Relaxed structures from a DFT study of RuCl(CO) adsorbed on Ru(0001)

They can include metastable forms and reference structures, such as a clean host or a free molecule. Learned potentials proposed many of the starting structures, and made any amorphous part.

A slab (CClORu65), relaxed in rev-vdW-DF2 with the first 32 atoms held:
68
Lattice="10.8425 0 0 -5.4212 9.3898 0 0 0 22.5" pbc="T T F"
Ru 0 1.565 6
Ru 2.711 1.565 6
Ru 5.421 1.565 6
Ru 8.132 1.565 6
Ru -1.355 3.912 6
Ru 1.355 3.912 6
Ru 4.066 3.912 6
Ru 6.777 3.912 6
Ru -2.711 6.26 6
Ru 0 6.26 6
Ru 2.711 6.26 6
Ru 5.421 6.26 6
Ru -4.066 8.607 6
Ru -1.355 8.607 6
Ru 1.355 8.607 6
Ru 4.066 8.607 6
Ru 1.355 0.783 8.138
Ru 4.066 0.783 8.138
Ru 6.777 0.783 8.138
Ru 9.487 0.783 8.138
Ru 0 3.13 8.138
Ru 2.711 3.13 8.138
Ru 5.421 3.13 8.138
Ru 8.132 3.13 8.138
Ru -1.355 5.477 8.138
Ru 1.355 5.477 8.138
Ru 4.066 5.477 8.138
Ru 6.777 5.477 8.138
Ru -2.711 7.825 8.138
Ru 0 7.825 8.138
Ru 2.711 7.825 8.138
Ru 5.421 7.825 8.138
Ru 5.431 1.556 10.249
Ru 6.773 3.914 10.238
Ru -2.698 6.256 10.249
Ru 0.004 1.563 10.266
Ru 2.717 1.565 10.27
Ru 8.136 1.573 10.273
Ru -1.361 3.904 10.273
Ru 1.36 3.909 10.276
Ru 4.07 3.91 10.281
Ru 0.014 6.256 10.278
Ru 2.708 6.261 10.276
Ru 5.425 6.257 10.281
Ru -4.063 8.602 10.27
Ru -1.355 8.607 10.261
Ru 1.365 8.597 10.278
Ru 4.071 8.604 10.275
Ru 6.778 0.741 12.331
Ru 1.357 0.782 12.329
Ru 4.084 0.802 12.326
Ru 9.493 0.77 12.333
Ru 0.014 3.131 12.334
Ru 2.697 3.103 12.334
Ru -1.318 5.496 12.331
Ru 1.338 5.47 12.331
Ru -2.719 7.799 12.326
Ru -0.009 7.83 12.327
Ru 2.708 7.843 12.33
Ru 5.438 7.849 12.334
Ru 5.331 3.043 12.363
Ru 8.168 3.108 12.438
Ru 4.053 5.486 12.391
Ru 6.806 5.597 12.363
Ru 6.414 4.12 14.217
C 8.139 3.112 14.469
Cl 4.436 5.272 14.833
O 8.72 2.768 15.444

A slab (CClORu65), relaxed in rev-vdW-DF2 with the first 32 atoms held:
68
Lattice="10.8425 0 0 -5.4212 9.3898 0 0 0 22.5" pbc="T T F"
Ru 0 1.565 6
Ru 2.711 1.565 6
Ru 5.421 1.565 6
Ru 8.132 1.565 6
Ru -1.355 3.912 6
Ru 1.355 3.912 6
Ru 4.066 3.912 6
Ru 6.777 3.912 6
Ru -2.711 6.26 6
Ru 0 6.26 6
Ru 2.711 6.26 6
Ru 5.421 6.26 6
Ru -4.066 8.607 6
Ru -1.355 8.607 6
Ru 1.355 8.607 6
Ru 4.066 8.607 6
Ru 1.355 0.783 8.138
Ru 4.066 0.783 8.138
Ru 6.777 0.783 8.138
Ru 9.487 0.783 8.138
Ru 0 3.13 8.138
Ru 2.711 3.13 8.138
Ru 5.421 3.13 8.138
Ru 8.132 3.13 8.138
Ru -1.355 5.477 8.138
Ru 1.355 5.477 8.138
Ru 4.066 5.477 8.138
Ru 6.777 5.477 8.138
Ru -2.711 7.825 8.138
Ru 0 7.825 8.138
Ru 2.711 7.825 8.138
Ru 5.421 7.825 8.138
Ru 1.363 8.594 10.238
Ru 0.011 1.57 10.28
Ru 2.712 1.568 10.278
Ru 5.44 1.557 10.271
Ru 8.125 1.559 10.268
Ru -1.348 3.905 10.276
Ru 1.361 3.898 10.277
Ru 4.072 3.907 10.276
Ru 6.782 3.906 10.268
Ru -2.704 6.259 10.271
Ru 0.006 6.254 10.28
Ru 2.713 6.256 10.283
Ru 5.424 6.258 10.27
Ru -4.059 8.599 10.265
Ru -1.353 8.61 10.252
Ru 4.077 8.613 10.253
Ru 1.357 0.767 12.33
Ru 4.039 0.803 12.331
Ru 9.523 0.803 12.33
Ru -0.007 3.111 12.332
Ru 2.728 3.114 12.328
Ru 5.417 3.14 12.334
Ru 8.143 3.142 12.334
Ru -1.384 5.477 12.332
Ru 4.093 5.479 12.331
Ru 6.78 5.472 12.329
Ru -2.682 7.828 12.329
Ru 5.397 7.829 12.326
Ru 6.781 0.826 12.442
Ru 1.355 5.454 12.39
Ru -0.109 7.784 12.363
Ru 2.822 7.79 12.359
Ru 1.355 8.19 14.222
C 6.772 0.799 14.475
Cl 1.368 5.9 14.833
O 6.767 1.476 15.448

A slab (CClORu65), relaxed in rev-vdW-DF2 with the first 32 atoms held:
68
Lattice="10.8425 0 0 -5.4212 9.3898 0 0 0 22.5" pbc="T T F"
Ru 0 1.565 6
Ru 2.711 1.565 6
Ru 5.421 1.565 6
Ru 8.132 1.565 6
Ru -1.355 3.912 6
Ru 1.355 3.912 6
Ru 4.066 3.912 6
Ru 6.777 3.912 6
Ru -2.711 6.26 6
Ru 0 6.26 6
Ru 2.711 6.26 6
Ru 5.421 6.26 6
Ru -4.066 8.607 6
Ru -1.355 8.607 6
Ru 1.355 8.607 6
Ru 4.066 8.607 6
Ru 1.355 0.783 8.138
Ru 4.066 0.783 8.138
Ru 6.777 0.783 8.138
Ru 9.487 0.783 8.138
Ru 0 3.13 8.138
Ru 2.711 3.13 8.138
Ru 5.421 3.13 8.138
Ru 8.132 3.13 8.138
Ru -1.355 5.477 8.138
Ru 1.355 5.477 8.138
Ru 4.066 5.477 8.138
Ru 6.777 5.477 8.138
Ru -2.711 7.825 8.138
Ru 0 7.825 8.138
Ru 2.711 7.825 8.138
Ru 5.421 7.825 8.138
Ru 1.361 3.909 10.249
Ru 4.07 3.904 10.248
Ru 5.425 1.548 10.265
Ru 0.015 1.565 10.274
Ru 2.715 1.581 10.28
Ru 8.135 1.563 10.267
Ru -1.344 3.908 10.27
Ru 6.792 3.915 10.278
Ru -2.699 6.264 10.284
Ru -0.001 6.261 10.277
Ru 2.708 6.26 10.254
Ru 5.426 6.254 10.277
Ru -4.051 8.603 10.269
Ru -1.349 8.595 10.282
Ru 1.369 8.603 10.264
Ru 4.075 8.6 10.271
Ru 1.325 0.769 12.334
Ru 6.794 0.788 12.324
Ru 9.493 0.78 12.326
Ru 0.032 3.124 12.332
Ru 8.159 3.105 12.326
Ru -1.329 5.472 12.328
Ru 1.336 5.482 12.326
Ru 4.045 5.563 12.347
Ru -2.697 7.821 12.329
Ru 0.026 7.82 12.328
Ru 2.73 7.789 12.327
Ru 5.41 7.849 12.33
Ru 4.056 0.736 12.373
Ru 5.558 3.068 12.35
Ru 6.789 5.496 12.392
Ru 2.678 3.134 12.452
C 3.611 2.364 14.099
Ru 4.527 4.085 14.266
O 3.726 1.25 14.607
Cl 6.414 5.36 14.871

A slab (CClORu65), relaxed in rev-vdW-DF2 with the first 32 atoms held:
68
Lattice="10.8425 0 0 -5.4212 9.3898 0 0 0 22.5" pbc="T T F"
Ru 0 1.565 6
Ru 2.711 1.565 6
Ru 5.421 1.565 6
Ru 8.132 1.565 6
Ru -1.355 3.912 6
Ru 1.355 3.912 6
Ru 4.066 3.912 6
Ru 6.777 3.912 6
Ru -2.711 6.26 6
Ru 0 6.26 6
Ru 2.711 6.26 6
Ru 5.421 6.26 6
Ru -4.066 8.607 6
Ru -1.355 8.607 6
Ru 1.355 8.607 6
Ru 4.066 8.607 6
Ru 1.355 0.783 8.138
Ru 4.066 0.783 8.138
Ru 6.777 0.783 8.138
Ru 9.487 0.783 8.138
Ru 0 3.13 8.138
Ru 2.711 3.13 8.138
Ru 5.421 3.13 8.138
Ru 8.132 3.13 8.138
Ru -1.355 5.477 8.138
Ru 1.355 5.477 8.138
Ru 4.066 5.477 8.138
Ru 6.777 5.477 8.138
Ru -2.711 7.825 8.138
Ru 0 7.825 8.138
Ru 2.711 7.825 8.138
Ru 5.421 7.825 8.138
Ru 2.715 1.543 10.24
Ru -0.009 6.265 10.241
Ru 0.008 1.571 10.278
Ru 5.43 1.562 10.271
Ru 8.142 1.563 10.266
Ru -1.342 3.909 10.277
Ru 1.37 3.912 10.265
Ru 4.065 3.904 10.256
Ru 6.788 3.915 10.271
Ru -2.706 6.259 10.281
Ru 2.711 6.259 10.256
Ru 5.422 6.255 10.273
Ru -4.061 8.6 10.281
Ru -1.34 8.608 10.27
Ru 1.363 8.607 10.271
Ru 4.08 8.605 10.271
Ru 1.366 0.758 12.321
Ru 4.058 0.806 12.328
Ru 6.787 0.788 12.326
Ru 9.487 0.775 12.328
Ru 5.459 3.115 12.332
Ru 8.133 3.13 12.327
Ru -1.367 5.492 12.322
Ru 6.797 5.472 12.329
Ru -2.688 7.839 12.331
Ru 0.017 7.799 12.329
Ru 5.432 7.838 12.331
Ru 2.718 7.867 12.336
Ru -0.027 3.114 12.397
Ru 2.829 3.054 12.371
Ru 1.351 5.614 12.367
Ru 4.09 5.491 12.489
Ru 2.226 4.405 14.236
C 3.98 5.401 14.524
Cl 0.259 3.288 14.847
O 4.546 5.712 15.517

A slab (CClORu65), relaxed in rev-vdW-DF2 with the first 32 atoms held:
68
Lattice="10.8425 0 0 -5.4212 9.3898 0 0 0 22.5" pbc="T T F"
Ru 0 1.565 6
Ru 2.711 1.565 6
Ru 5.421 1.565 6
Ru 8.132 1.565 6
Ru -1.355 3.912 6
Ru 1.355 3.912 6
Ru 4.066 3.912 6
Ru 6.777 3.912 6
Ru -2.711 6.26 6
Ru 0 6.26 6
Ru 2.711 6.26 6
Ru 5.421 6.26 6
Ru -4.066 8.607 6
Ru -1.355 8.607 6
Ru 1.355 8.607 6
Ru 4.066 8.607 6
Ru 1.355 0.783 8.138
Ru 4.066 0.783 8.138
Ru 6.777 0.783 8.138
Ru 9.487 0.783 8.138
Ru 0 3.13 8.138
Ru 2.711 3.13 8.138
Ru 5.421 3.13 8.138
Ru 8.132 3.13 8.138
Ru -1.355 5.477 8.138
Ru 1.355 5.477 8.138
Ru 4.066 5.477 8.138
Ru 6.777 5.477 8.138
Ru -2.711 7.825 8.138
Ru 0 7.825 8.138
Ru 2.711 7.825 8.138
Ru 5.421 7.825 8.138
Ru 8.136 1.546 10.239
Ru 0.019 6.266 10.239
Ru 0 1.569 10.277
Ru 2.713 1.564 10.264
Ru 5.424 1.565 10.269
Ru -1.36 3.915 10.271
Ru 1.352 3.91 10.277
Ru 4.065 3.914 10.27
Ru 6.787 3.902 10.255
Ru -2.697 6.256 10.255
Ru 2.72 6.258 10.281
Ru 5.434 6.253 10.269
Ru -4.068 8.607 10.27
Ru -1.354 8.605 10.269
Ru 1.352 8.609 10.261
Ru 4.072 8.601 10.281
Ru 1.353 0.781 12.326
Ru 4.06 0.786 12.326
Ru 6.79 0.801 12.328
Ru 9.481 0.758 12.322
Ru 2.711 3.133 12.326
Ru 5.385 3.109 12.335
Ru 1.373 5.495 12.322
Ru 4.052 5.475 12.33
Ru -0.009 7.804 12.328
Ru 2.69 7.837 12.329
Ru 5.416 7.838 12.33
Ru -2.71 7.867 12.335
Ru 8.001 3.031 12.374
Ru 0.031 3.112 12.397
Ru -1.335 5.64 12.374
Ru 6.75 5.493 12.491
Ru -2.178 4.387 14.203
C 6.893 5.416 14.493
Cl -0.229 3.264 14.845
O 6.407 5.701 15.535
